Relaxed point defects in TiGePt (F-43m)

Each is one defect in a periodic cell, named by the atoms that it adds and removes. Nearby atoms may have rearranged, and its site needn't be the most stable one. Unless it was free, the lattice is the bulk crystal's, which may come from another functional.

One interstitial H atom (Ge4HPt4Ti4), relaxed in r2SCAN with the lattice free:
13
Lattice="-0.0426 -0.0426 -5.9682 5.9682 -0.0426 0.0426 5.9682 -6.0534 -5.9683" pbc="T T T"
Pt 7.434 -4.61 -10.385
Ti 8.931 -6.09 -8.917
Ti 5.954 -3.113 -8.917
Ge 8.906 -3.138 -8.892
Pt 10.399 -4.61 -7.419
Pt 7.434 -1.645 -7.419
H 7.101 -4.942 -7.087
Ti 6.068 -5.976 -6.053
Ge 5.918 -3.076 -5.904
Ti 8.931 -3.113 -5.94
Ge 2.958 -0.115 -5.904
Pt 4.454 -1.579 -4.44
Ge 5.918 -0.115 -2.943
